Relaxed structures: W3Pd on amorphous SiO2

The learned potential PET-MAD made the oxide and the electrode by melting and quenching. DFT then relaxed the atoms toward forces of 0.1 eV/Å.

A periodic stack of oxide and electrode (O68Pd20Si34W58), relaxed in r2SCAN:
180
Lattice="10.5 0 0 0 10.5 0 0 0 26.2769" pbc="T T T"
O 1.734 4.133 0.009
Si 5.092 1.845 0.129
Si 1.831 8.195 0.233
O 6.101 8.419 0.161
O 8.66 9.387 0.172
Si 4.69 9.276 0.302
O 3.63 2.407 0.473
O 1.426 6.662 0.62
O 8.063 3.875 0.832
Si 7.517 8.606 0.983
Si 2.526 3.357 1.162
O 6.125 2.074 1.353
O 1.48 9.287 1.376
O 8.231 7.25 1.584
Si 7.467 2.785 1.927
O 4.425 9.548 1.88
O 1.404 2.52 1.974
O 3.273 4.346 2.217
O 8.563 1.638 2.274
O 7.079 9.471 2.276
Si 5.61 9.617 2.945
Si 1.277 9.739 2.927
O 10.194 10.148 3.046
Si 8.579 6.89 3.117
O 7.052 3.454 3.357
O 2.049 0.569 3.498
Si 9.272 0.903 3.547
Si 1.393 2.081 3.54
O 9.814 5.856 3.582
O 5.627 0.511 3.735
O 1.895 8.469 3.746
Si 3.264 4.398 3.841
O 7.249 6.358 3.882
O 5.38 8.384 3.947
O 10.385 1.958 4.137
O 9.21 8.049 4.139
O 2.218 3.235 4.345
O 2.895 5.928 4.265
O 4.704 4.007 4.44
O 8.132 0.502 4.661
Si 6.213 3.532 4.753
Si 2.394 7.366 4.822
Si 9.98 6.824 4.952
Si 6.547 0.62 5.072
Si 7.274 6.153 5.509
O 6.261 2.125 5.589
O 0.951 7.018 5.578
Si 5.261 8.395 5.554
O 3.633 8.023 5.726
O 6.859 4.623 5.768
O 5.949 9.861 5.998
O 8.833 6.375 6.061
O 6.202 7.204 6.146
Pd 2.97 7.033 7.937
Pd 1.879 10.139 8.124
Pd 1.416 4.654 8.242
Pd 9.539 6.79 8.526
Pd 4.102 4.492 8.619
Pd 6.38 10.363 8.677
Pd 4.261 1.762 8.819
Pd 1.021 1.998 8.857
Pd 9.447 9.634 8.949
Pd 9.329 3.743 9.052
Pd 5.471 6.723 9.07
W 3.969 9.105 9.333
Pd 6.452 3.348 9.559
W 1.268 8.204 9.657
W 7.448 8.255 9.932
Pd 8.161 1.326 10.339
W 7.869 5.606 10.25
W 0.387 5.505 10.389
W 2.978 6.305 10.439
W 2.528 3.527 10.466
W 2.789 0.713 10.556
W 0.209 0.141 10.93
W 5.574 0.196 11.089
W 0.122 2.884 11.217
W 5.13 5.051 11.23
W 9.674 7.811 11.274
W 5.232 8.173 11.368
W 2.381 8.984 11.735
Pd 4.454 2.44 11.91
W 7.599 3.487 11.964
W 7.951 9.608 12.08
W 9.521 5.176 12.503
W 7.071 6.502 12.512
W 1.309 6.78 12.58
Pd 9.058 1.431 12.93
W 1.779 1.399 12.963
W 2.584 4.359 13.027
W 4.102 6.88 13.327
W 3.963 10.289 13.411
Pd 6.384 1.369 13.485
W 0.303 9.645 13.511
W 5.531 4.287 13.612
Pd 0.148 3.296 13.925
W 6.198 8.874 13.896
W 9.017 7.594 14.068
W 3.909 2.276 14.569
W 8.134 4.562 14.615
W 1.959 8.07 14.751
W 8.322 10.158 14.795
W 0.498 5.647 14.95
W 6.312 6.35 15.257
W 0.063 1.152 15.429
W 3.448 5.446 15.428
W 2.508 0.084 15.739
W 8.026 2.21 15.843
W 4.415 8.358 15.789
W 5.653 0.474 15.943
W 1.966 3.147 15.96
W 5.491 3.524 16.298
W 10.443 8.78 16.375
W 8.97 6.372 16.582
W 7.268 8.442 16.648
W 9.964 3.738 16.688
W 1.308 6.042 17.243
W 8.498 0.223 17.374
W 5.021 6.345 17.454
Pd 2.459 8.536 17.643
W 0.702 0.459 17.712
W 3.624 1.638 17.748
W 7.422 4.585 17.68
W 5.243 9.465 17.943
W 6.263 1.777 18.046
W 3.732 4.129 18.024
Pd 1.171 3.357 18.595
W 9.25 8.232 18.55
Pd 8.938 2.574 18.706
W 9.667 5.55 18.816
W 6.973 6.922 18.985
O 3.034 0.851 19.726
Si 4.104 9.983 20.079
O 9.231 9.582 20.377
O 7.103 1.221 20.504
O 4.099 5.072 20.662
O 5.951 6.988 20.663
O 0.771 0.801 20.934
O 2.323 3.1 20.885
Si 2.227 1.481 21.008
Si 7.928 10.414 21.094
O 4.943 0.356 21.378
O 5.007 2.901 21.351
O 3.225 9.284 21.352
Si 3.659 3.775 21.544
Si 5.91 1.627 21.588
Si 5.023 6.097 21.597
Si 10.254 10.24 21.555
O 6.958 9.309 21.732
O 8.992 0.563 22.169
O 2.935 1.187 22.427
O 3.815 6.697 22.58
O 0.353 9.14 22.555
O 5.982 5.263 22.693
Si 3.576 10.148 22.717
O 6.708 1.733 22.984
O 3.315 4.184 23.064
Si 6.434 9.038 23.264
O 4.96 9.691 23.523
O 6.309 7.511 23.675
Si 3.348 5.66 23.776
O 2.446 9.857 23.901
Si 0.893 9.506 24.068
O 7.703 9.551 24.098
Si 6.08 6.002 24.173
Si 7.166 2.283 24.436
O 8.215 3.518 24.431
O 1.88 5.893 24.428
O 10.231 0.031 24.627
O 4.598 5.745 24.844
Si 8.692 10.301 25.11
O 5.756 2.647 25.157
O 7.26 5.674 25.244
O 0.884 8.368 25.2
O 7.954 1.209 25.357
O 9.928 5.235 25.64
Si 8.415 4.585 25.658
Si 1.05 5.5 25.798
O 4.931 0.276 25.999
O 3.409 8.408 26.106

A periodic stack of oxide and electrode (O68Pd20Si34W58), relaxed in r2SCAN:
180
Lattice="10.5 0 0 0 10.5 0 0 0 27.2107" pbc="T T T"
O 3.72 0.522 0.421
O 1.413 6.284 0.522
O 2.848 4.004 0.875
O 5.369 9.138 1.238
Si 6.755 8.348 1.408
O 10.167 8.143 1.467
Si 4.317 10.257 1.703
Si 0.56 6.829 1.798
O 7.926 9.394 1.77
O 1.691 1.889 2.213
Si 2.571 3.277 2.32
O 10.117 5.576 2.252
O 10.076 0.204 2.386
Si 9.397 9.231 2.417
O 3.069 9.456 2.358
O 6.601 7.248 2.599
O 5.093 0.801 2.664
Si 0.32 1.494 3.028
O 1.535 7.345 2.991
O 9.978 2.914 3.056
O 3.889 2.982 3.182
O 1.694 4.323 3.17
Si 0.087 4.418 3.299
O 4.073 7.145 3.296
Si 2.843 8.201 3.362
Si 5.561 7.495 3.826
Si 4.764 1.811 3.892
O 9.268 8.595 3.913
O 5.583 9.038 4.394
O 0.65 1.037 4.547
O 6.009 2.58 4.583
O 10.339 5.007 4.76
O 2.717 8.889 4.825
O 3.959 0.912 4.995
O 7.766 4.652 5.065
O 5.924 6.902 5.307
Si 9.031 8.536 5.523
Si 6.916 3.37 5.686
Si 3.351 10.089 5.719
Si 9.113 5.266 5.755
O 9.128 6.929 6.045
Si 5.998 8.493 5.99
O 7.57 9.056 5.985
Si 0.494 0.485 6.065
O 10.147 9.569 6.143
O 8.013 2.329 6.279
O 2.037 0.129 6.554
O 4.575 9.374 6.658
O 6.079 3.989 6.926
O 10.354 1.695 6.952
O 9.433 4.372 7.093
Si 9.051 2.722 7.529
Pd 6.578 7.01 7.921
Pd 1.268 8.008 8.232
Pd 3.959 1.12 8.361
Pd 3.74 5.081 8.588
Pd 1.777 3.149 8.651
W 6.645 4.37 8.752
W 9.124 6.961 8.809
W 4.752 8.726 8.829
Pd 10.322 1.024 9.259
W 0.892 5.553 9.416
W 8.067 2.681 10.027
W 2.6 9.662 10.057
W 5.209 2.894 10.226
W 5.46 6.157 10.318
W 2.805 7.051 10.277
W 7.212 8.218 10.276
W 5.428 0.096 10.404
W 2.79 1.7 10.57
W 8.256 0.043 10.674
W 10.472 3.398 10.684
W 8.666 5.518 10.717
W 0.103 7.929 10.7
W 3.011 4.253 11.046
W 0.689 0.11 11.458
W 4.615 8.448 11.663
Pd 6.628 4.264 12.026
Pd 6.608 1.587 12.247
W 1.1 5.589 12.219
W 6.812 6.866 12.582
W 9.132 9.251 12.637
Pd 9.189 1.597 12.698
W 1.329 2.517 12.708
W 3.983 6.07 12.694
W 1.99 8.362 12.724
W 3.345 0.14 12.811
W 4.36 2.776 12.923
Pd 9.473 6.781 13.02
W 9.297 4.199 13.123
W 6.558 9.579 13.103
W 0.595 0.174 14.019
W 2.576 4.323 14.264
W 7.29 2.862 14.45
W 5.852 5.211 14.499
W 4.755 7.983 14.495
W 5.251 0.772 14.652
W 2.382 6.867 14.936
W 7.783 7.646 14.902
Pd 10.482 8.302 14.964
W 2.488 1.675 15.079
W 8.341 0.355 15.154
W 10.314 2.744 15.171
Pd 10.287 5.649 15.357
W 2.617 9.48 15.446
W 4.626 3.211 15.771
W 8.126 4.485 16.202
W 6.294 9.467 16.286
W 1.638 4.124 16.65
W 3.936 5.617 16.691
W 0.171 10.389 16.651
W 6.332 6.578 16.805
W 6.79 1.792 16.954
W 4.176 0.687 17.224
W 8.921 7.762 17.227
W 1.194 7.466 17.302
W 4.016 8.258 17.315
W 9.32 2.454 17.482
W 1.644 1.759 17.645
Pd 6.143 4.114 18.003
Pd 8.311 10.274 17.992
Pd 10.154 5.259 18.145
Pd 3.648 3.34 18.358
W 2.277 9.797 18.392
Pd 6.527 8.459 18.831
Pd 2.218 5.736 18.868
Pd 7.778 6.06 18.874
W 10.457 8.882 18.943
W 5.866 0.484 18.958
Pd 4.851 6.318 19.083
O 0.304 2.129 19.16
Si 10 4.939 20.472
Si 0.758 2.268 20.695
O 2.395 2.391 20.845
O 8.349 4.856 20.908
O 4.949 1.134 21.063
O 0.089 3.606 21.258
O 5.791 6.11 21.301
O 10.321 8.742 21.313
O 0.297 0.93 21.489
Si 3.831 2.376 21.539
O 0.053 6.122 21.542
O 4.538 3.805 21.675
Si 7.372 5.79 21.788
O 8.193 7.153 22.105
Si 9.812 7.378 22.171
Si 0.147 10.074 22.296
Si 5.206 5.052 22.453
Si 4.84 0.495 22.639
O 4.118 9.559 22.786
O 3.756 1.675 23.026
O 6.743 4.869 23.032
O 1.495 9.748 23.142
O 9.288 10.081 23.208
O 6.197 0.587 23.504
O 4.171 5.597 23.539
O 10.116 7.747 23.747
Si 2.882 9.295 23.847
O 2.872 7.737 24.278
Si 9.188 8.943 24.401
O 10.429 1.917 24.683
O 7.783 8.21 24.699
Si 3.879 6.573 24.806
Si 6.333 0.709 25.141
O 5.288 7.264 25.243
O 3.197 10.161 25.168
O 7.819 1.279 25.512
O 5.039 1.561 25.644
Si 9.43 1.021 25.691
Si 6.526 8.188 25.729
O 9.643 9.881 25.664
O 6.101 9.75 25.801
O 2.345 1.963 25.961
Si 0.818 2.486 25.984
O 3.193 5.663 25.963
Si 3.58 0.937 26.094
O 0.985 4.086 26.245
O 10.222 1.702 26.988
Si 2.12 5.01 27.01
O 7.026 7.661 27.173

A periodic stack of oxide and electrode (O68Pd20Si34W58), relaxed in r2SCAN:
180
Lattice="10.5 0 0 0 10.5 0 0 0 27.5304" pbc="T T T"
O 3.989 6.775 0.029
Si 3.444 5.295 0.303
O 1.203 2.004 0.364
Si 2.036 9.459 0.493
O 1.897 5.432 0.806
Si 0.786 6.618 0.766
O 1.531 8.025 0.986
O 4.299 4.444 1.407
O 6.798 8.305 1.394
Si 4.368 2.809 1.487
O 2.032 10.457 1.761
Si 1.657 1.534 1.86
O 10.135 6.545 1.898
O 5.625 2.142 2.237
O 3.003 2.344 2.237
O 7.451 0.168 2.56
Si 7.253 9.045 2.752
O 0.448 1.741 2.929
Si 6.649 1.419 3.238
O 8.685 8.389 3.249
Si 9.771 7.159 3.35
O 5.928 8.866 3.709
O 7.561 2.613 3.855
O 0.728 7.398 4.103
O 9.051 5.993 4.208
O 0.188 3.875 4.416
O 5.916 0.752 4.539
Si 0.29 2.255 4.466
O 3.516 10.393 4.456
O 4.935 3.954 4.711
Si 5.064 9.858 4.681
O 2.645 5.434 4.968
O 1.659 1.777 5.165
Si 9.814 4.989 5.212
O 9.435 1.798 5.32
Si 1.58 6.663 5.313
Si 8.071 2.748 5.395
Si 4.132 5.137 5.564
Si 2.852 0.809 5.652
O 4.8 6.558 5.892
O 8.618 4.181 5.953
O 2.494 7.767 6.04
Si 5.109 2.977 6.055
O 0.364 5.858 6.125
O 4.931 9.11 6.11
O 4.09 1.739 6.213
O 6.696 2.597 6.332
Si 4.05 7.822 6.716
O 2.258 10.44 6.869
O 4.35 4.181 6.956
Pd 0.42 4.319 8.564
Pd 6.282 8.241 8.576
Pd 7.323 0.509 8.694
W 2.29 0.17 8.769
Pd 3.006 5.105 8.999
Pd 3.583 7.735 9.012
Pd 9.045 8.576 9.04
W 3.415 2.42 9.217
W 7.788 3.369 9.28
Pd 5.767 5.203 9.426
W 4.726 10.197 9.531
W 0.606 2.074 9.979
Pd 0.92 6.781 10.036
W 7.661 6.735 10.41
W 5.79 1.815 10.498
W 9.497 4.689 10.687
W 0.242 10.04 10.664
W 8.713 1.588 10.889
W 7.461 9.615 10.892
W 1.603 4.183 11.037
W 5.327 7.653 11.05
W 4.238 4.054 11.249
W 2.657 9.166 11.164
W 2.993 1.414 11.419
W 6.946 3.867 11.639
W 2.973 6.443 11.626
W 9.641 7.731 11.628
W 5.019 10.332 12.208
W 0.692 1.14 12.774
W 8.231 5.808 12.906
W 9.527 3.124 12.97
W 9.119 10.055 13.005
W 0.6 5.707 13.105
W 7.066 1.212 13.187
Pd 5.419 5.691 13.163
W 1.14 8.462 13.224
Pd 4.017 8.293 13.343
W 6.777 8.364 13.253
W 4.84 2.482 13.377
W 2.403 3.453 13.574
W 2.826 0.393 14.01
W 7.16 3.775 14.307
Pd 2.938 6.136 14.373
W 9.379 7.603 14.483
W 9.749 4.622 15.105
W 5.08 10.242 15.122
W 0.175 10.054 15.237
W 7.798 9.839 15.305
W 7.308 6.278 15.425
W 0.851 2.084 15.526
W 2.74 8.666 15.547
W 8.791 1.829 15.6
W 4.802 4.58 15.606
Pd 5.258 7.621 15.683
W 3.582 2.209 15.875
W 6.256 1.886 16.019
W 0.821 7.009 16.027
W 1.812 4.46 16.149
W 2.07 0.097 17.001
W 7.479 4.08 16.961
W 3.226 6.451 17.204
W 9.25 6.163 17.259
Pd 9.46 8.854 17.299
W 10.048 3.398 17.708
W 6.876 10.335 17.663
W 5.578 5.787 17.819
W 4.22 8.872 17.813
Pd 7.102 7.749 17.876
W 4.462 0.814 18.014
W 10.007 0.83 17.982
Pd 5.091 3.279 18.145
Pd 2.143 2.672 18.203
Pd 1.526 8.208 18.315
W 0.948 5.374 18.495
W 7.778 2.01 18.618
Pd 8.203 4.964 19.318
Pd 3.476 5.051 19.382
Pd 2.551 10.459 19.551
Si 10.223 0.989 20.547
O 7.218 2.253 20.46
O 0.404 2.483 20.871
O 0.845 10.351 21.178
O 1.02 7.594 21.385
O 1.466 4.896 21.473
O 9.027 0.888 21.699
O 6.468 0.066 21.803
Si 7.477 1.363 21.776
Si 0.763 3.484 22.039
Si 0.826 9.047 22.146
Si 1.556 6.336 22.277
O 3.053 6.723 22.785
O 9.877 8.984 22.819
O 9.982 3.973 22.942
O 4.721 8.793 22.923
O 1.761 2.714 23.069
Si 6.014 9.736 23.124
O 7.174 2.173 23.176
O 2.081 9.12 23.197
Si 3.363 8.154 23.526
O 0.604 6.211 23.59
O 7.289 8.815 23.553
Si 8.825 9.061 24.015
Si 10.357 4.914 24.227
O 5.641 0.355 24.258
Si 6.357 1.803 24.53
Si 1.572 2.67 24.677
O 8.891 10.492 24.759
O 5.359 2.994 24.983
O 0.948 4.106 25.12
O 9.091 5.361 25.118
O 3.498 7.908 25.123
O 9.267 7.957 25.078
O 0.571 1.552 25.251
O 2.962 2.267 25.341
O 7.238 1.608 25.877
Si 9.18 6.698 26.044
Si 4.162 3.031 26.067
Si 8.3 0.453 26.198
O 3.652 4.524 26.417
O 5.74 8.261 26.426
Si 4.162 8.055 26.591
Si 0.461 1.071 26.786
O 0.059 6.581 26.866
O 1.04 10.062 26.897
O 7.918 6.932 27.017
O 7.791 9.651 26.978
O 9.405 1.098 27.166
Si 7.061 8.275 27.338
O 3.509 9.312 27.374
O 4.476 2.285 27.476

A periodic stack of oxide and electrode (O68Pd20Si34W58), relaxed in r2SCAN:
180
Lattice="10.5 0 0 0 10.5 0 0 0 26.3099" pbc="T T T"
Si 7.752 4.25 0.223
O 6.423 5.168 0.294
O 3.769 8.949 0.342
O 0.393 2.99 0.545
Si 4.929 5.568 0.789
O 9.044 4.918 0.931
O 7.525 2.856 1.018
O 8.692 9.105 1.011
O 2.917 2.382 1.121
O 1.073 5.424 1.317
Si 10.44 4.269 1.426
O 4.893 6.937 1.657
O 4.385 4.404 1.758
Si 3.819 8.145 1.77
O 5.349 1.939 2.035
O 2.336 7.595 2.085
Si 4.038 2.882 2.164
Si 6.848 2.409 2.414
Si 1.129 6.608 2.432
O 10.193 7.358 2.415
Si 9.443 8.79 2.403
O 0.121 9.874 2.596
O 10.355 3.832 2.989
O 4.237 9.126 2.964
O 7.723 1.254 3.149
O 1.52 1.292 3.525
O 6.711 3.67 3.478
O 8.373 8.991 3.6
O 3.557 2.823 3.706
O 1.329 5.841 3.86
Si 0.589 0.059 3.968
Si 0.522 4.495 4.32
Si 4.774 9.305 4.472
Si 2.367 2.17 4.589
O 8.135 6.681 4.593
O 5.081 0.38 4.658
Si 8.351 1.181 4.669
O 6.069 8.375 4.723
O 9.811 0.599 4.786
Si 7.676 8.211 4.842
O 1.346 9.585 4.997
O 1.467 3.433 5.093
Si 6.983 3.49 5.072
O 8.392 2.709 5.19
O 9.84 4.908 5.316
O 3.695 9.013 5.647
O 7.345 0.458 5.716
O 2.711 1.168 5.835
O 5.814 2.623 5.778
Si 8.601 5.817 5.891
Si 5.824 1.001 5.956
O 7.202 4.821 5.963
Si 2.424 9.991 6.205
O 8.212 8.554 6.33
O 5.207 0.66 7.409
Pd 10.235 5.312 7.674
Pd 2.338 6.378 7.672
Pd 4.669 7.685 7.724
W 8.426 7.61 8.025
W 7.328 5.143 8.182
Pd 2.715 2.82 8.275
Pd 4.589 4.803 8.662
W 2.001 9.351 8.78
W 0.138 3.085 9.036
W 5.542 2.031 9.069
W 0.371 7.324 9.144
W 4.707 9.899 9.114
W 9.748 9.974 9.109
W 6.258 6.927 9.608
W 8.289 2.134 9.679
W 7.239 9.865 9.69
W 1.837 4.96 9.815
Pd 1.453 1.115 10.079
W 9.097 5.374 10.065
W 3.163 7.475 10.067
W 6.603 4.038 10.434
W 3.646 2.996 10.722
W 8.755 8.047 10.871
W 4.51 5.59 11.268
W 5.702 1.133 11.405
W 1.104 8.994 11.391
W 3.406 10.273 11.391
W 9.697 0.284 11.466
W 0.085 3.335 11.473
W 5.425 8.424 11.621
W 0.64 6.344 11.73
W 8.098 2.212 12.212
W 7.148 6.576 12.331
Pd 7.454 9.936 12.47
W 2.817 4.341 12.818
Pd 8.559 4.626 12.793
Pd 1.148 1.398 12.911
Pd 5.737 3.682 12.898
W 2.933 7.523 12.868
W 3.754 1.717 13.34
Pd 9.604 8.348 13.325
W 4.823 9.705 13.807
Pd 0.379 4.976 13.852
W 4.984 6.361 13.925
Pd 2.177 9.73 14.103
Pd 9.233 0.485 14.159
W 6.932 8.222 14.397
W 6.529 1.34 14.495
W 1.68 3.043 15.001
Pd 0.993 7.437 14.996
W 9.23 3.07 15.088
W 6.903 4.735 15.139
W 4.458 3.453 15.187
W 8.967 6.3 15.188
Pd 2.844 5.534 15.312
W 0.768 0.778 15.779
W 3.658 0.793 15.972
W 4.267 7.984 15.978
W 9.157 8.956 16.01
W 6.207 10.07 16.436
W 0.467 5.03 16.584
W 6.436 2.48 16.69
W 7.123 7.209 16.741
W 8.656 1.056 16.889
W 1.79 9.094 16.852
W 5.056 5.414 16.986
W 8.58 4.125 17.205
W 2.885 3.427 17.338
W 0.228 2.421 17.586
W 2.408 6.545 17.673
W 10.277 7.421 17.668
W 4.037 9.718 17.986
Pd 7.724 9.196 18.408
W 10.388 10.012 18.415
Pd 4.853 1.662 18.456
W 2.102 1.04 18.592
Pd 5.094 7.535 18.627
O 5.622 5.066 19.12
Pd 2.064 8.382 19.411
Si 4.377 3.773 19.516
O 8.033 3.908 20.04
O 2.912 4.144 20.267
O 1.974 1.64 20.436
Si 6.566 4.588 20.414
O 0.203 3.669 20.55
O 0.03 9.766 20.831
Si 1.755 3.177 20.899
O 5.425 3.528 20.869
Si 9.202 3.216 20.982
O 9.197 1.578 21.05
O 8.761 7.505 21.212
O 6.75 5.847 21.401
Si 9.837 8.546 21.791
Si 9.919 0.45 21.925
Si 7.664 6.855 22.255
O 1.844 3.207 22.511
O 8.765 3.636 22.472
O 9.05 9.747 22.623
O 0.359 7.728 22.747
O 6.854 8.075 22.932
O 0.343 1.009 23.129
O 2.68 5.447 23.446
O 8.45 6.048 23.413
Si 1.683 4.205 23.745
Si 9.026 4.573 23.755
O 0.124 4.62 23.98
O 3.604 7.782 24.196
Si 6.531 8.895 24.29
O 5.156 9.824 24.276
Si 0.618 7.987 24.354
O 1.381 9.415 24.38
Si 0.73 0.368 24.599
Si 2.957 6.407 24.708
O 8.184 3.976 24.993
O 7.676 9.771 24.955
O 9.71 8.128 25.127
O 2.253 3.664 25.151
O 1.455 6.872 25.157
Si 4.467 8.673 25.226
O 1.8 1.219 25.402
O 5.906 7.867 25.415
O 9.941 0.229 25.563
Si 9.002 9.435 25.782
O 3.886 5.779 25.865
Si 1.845 2.572 26.263

A periodic stack of oxide and electrode (O68Pd20Si34W58), relaxed in r2SCAN:
180
Lattice="10.5 0 0 0 10.5 0 0 0 27.0714" pbc="T T T"
O 5.498 5.035 0.081
Si 0.48 6.676 0.226
O 1.102 2.387 0.43
Si 0.16 3.731 0.569
O 7.231 10.222 0.73
O 4.363 8.693 0.779
O 0.697 5.211 0.898
O 0.66 10.312 0.919
O 0.032 7.773 1.337
Si 5.359 5.749 1.515
O 9.532 3.5 1.725
O 3.866 6.356 1.711
O 6.583 6.876 1.667
Si 0.748 9.088 1.989
Si 3.724 7.954 2.07
Si 7.176 0.126 2.27
O 5.809 1.041 2.309
O 2.249 8.577 2.313
O 8.633 0.793 2.593
O 5.911 4.95 2.855
O 8.553 5.605 3.086
Si 7.038 6.164 3.1
Si 9.327 4.198 3.178
O 0.034 9.663 3.344
O 4.575 8.146 3.404
O 6.939 9.461 3.368
Si 9.807 0.58 3.712
Si 5.114 1.26 3.738
O 0.494 1.739 3.84
O 3.874 2.287 3.891
O 0.289 4.359 3.892
O 8.51 3.218 4.171
O 6.76 7.129 4.348
Si 5.891 8.56 4.265
O 4.65 10.416 4.521
O 6.336 1.858 4.626
Si 0.729 3.079 4.789
O 9.018 0.772 5.144
O 2.157 3.374 5.445
Si 8.768 2.348 5.526
Si 3.484 2.479 5.484
O 5.606 8.84 5.854
O 10.216 2.893 6.092
O 3.259 1.053 6.225
Si 6.105 2.216 6.179
O 4.792 3.188 6.218
Si 4.452 10.187 6.301
O 7.601 2.689 6.595
O 5.743 0.793 6.918
Pd 2.378 7.385 7.354
Pd 5.569 7.482 7.556
Pd 0.724 9.605 7.965
Pd 10.101 7.045 8.083
Pd 2.801 1.216 8.678
W 0.505 2.681 8.697
Pd 6.254 4.307 8.68
Pd 1.539 5.093 8.774
W 3.556 9.223 8.83
Pd 9.113 4.721 8.931
W 5.88 1.005 9.072
W 4.048 6.316 9.233
Pd 8.446 2.09 9.376
W 7.255 6.604 9.421
W 8.815 8.946 9.395
W 3.78 3.557 9.749
W 1.458 7.812 9.81
W 0.074 0.553 9.945
W 5.785 8.733 9.922
W 6.304 2.859 10.813
W 10.047 6.447 10.789
W 7.378 0.064 10.978
W 2.098 2.067 11.041
W 10.45 3.587 11.008
W 4.461 0.54 11.062
W 2.323 5.109 11.32
W 5.47 5.402 11.272
W 3.87 7.595 11.419
Pd 2.107 9.851 11.515
W 7.475 7.717 11.673
W 9.951 9.189 11.696
W 8.477 2.042 12.198
Pd 8.242 5.019 12.18
W 4.185 3.102 12.406
W 1.444 7.441 12.601
W 0.276 1.073 12.848
W 5.572 9.383 12.832
W 0.273 5.361 13.342
W 1.758 3.287 13.382
W 6.232 1.446 13.488
W 3.177 0.774 13.631
W 6.302 4.047 13.639
W 5.963 6.672 13.583
W 9.229 7.362 13.646
W 8.126 9.753 13.614
W 3.512 5.577 13.967
W 3.45 8.423 14.036
W 9.452 3.39 14.225
W 0.76 9.538 14.383
W 8.945 1.04 15.274
W 5.084 0.023 15.376
W 3.973 2.905 15.368
W 8.272 5.487 15.373
W 1.272 7.111 15.403
W 1.207 1.724 15.452
Pd 6.562 8.26 15.466
W 1.095 4.453 15.775
W 6.691 2.769 16.059
W 5.737 5.382 16.109
W 9.353 8.526 16.089
W 2.605 10.109 16.32
W 3.891 7.642 16.387
W 9.413 3.153 16.803
W 3.266 5.193 16.854
W 7.376 10.44 16.939
W 10.374 0.161 17.286
Pd 9.966 5.955 17.324
W 2.44 2.556 17.433
W 4.748 1.155 17.57
W 7.604 7.41 17.629
Pd 1.151 8.326 17.757
Pd 7.528 4.693 17.999
Pd 5.232 9.101 18.015
Pd 5.019 3.663 18.119
Pd 5.213 6.397 18.51
Pd 7.265 1.855 18.604
W 8.725 9.304 18.738
Pd 2.433 0.239 18.805
O 8.628 4.73 19.987
O 0.538 6.178 20.205
O 0.629 3.452 20.277
Si 10.225 4.784 20.511
O 1.772 1.014 21.225
O 1.842 8.65 21.261
Si 1.238 7.095 21.411
O 8.859 9.247 21.389
Si 0.887 2.397 21.513
Si 8.079 5.16 21.512
O 7.948 6.781 21.533
O 9.881 1.698 21.691
O 2.343 6.031 21.961
Si 9.332 0.206 22.139
O 6.761 4.458 22.091
O 9.594 4.78 22.081
Si 1.655 10.086 22.078
Si 8.94 7.814 22.302
O 10.478 7.353 22.377
O 1.649 3.412 22.616
O 4.147 4.206 22.786
O 0.187 10.115 22.821
O 7.948 0.473 22.901
Si 2.609 4.746 22.949
Si 5.689 3.894 23.206
O 2.667 10.308 23.313
O 6.025 2.299 23.392
O 8.499 7.745 23.852
Si 7.317 1.501 23.971
O 8.501 2.569 24.318
O 2.378 5.5 24.408
O 5.935 4.619 24.611
O 1.814 8.266 24.563
Si 2.248 9.843 24.817
Si 2.531 6.927 25.205
O 7.045 0.659 25.321
Si 8.61 7.384 25.44
O 1.187 0.369 25.526
O 4.091 7.301 25.455
O 3.571 9.881 25.725
O 7.511 6.251 25.835
O 6.02 8.892 25.839
Si 8.83 2.812 25.883
Si 6.652 4.886 26.028
O 9.992 6.759 26.014
O 10.016 3.868 26.146
O 8.524 8.879 26.07
Si 4.505 8.667 26.251
Si 7.241 9.841 26.264
O 9.431 1.404 26.523
O 7.501 3.555 26.47
O 1.954 6.936 26.71
Si 0.492 0.975 26.886
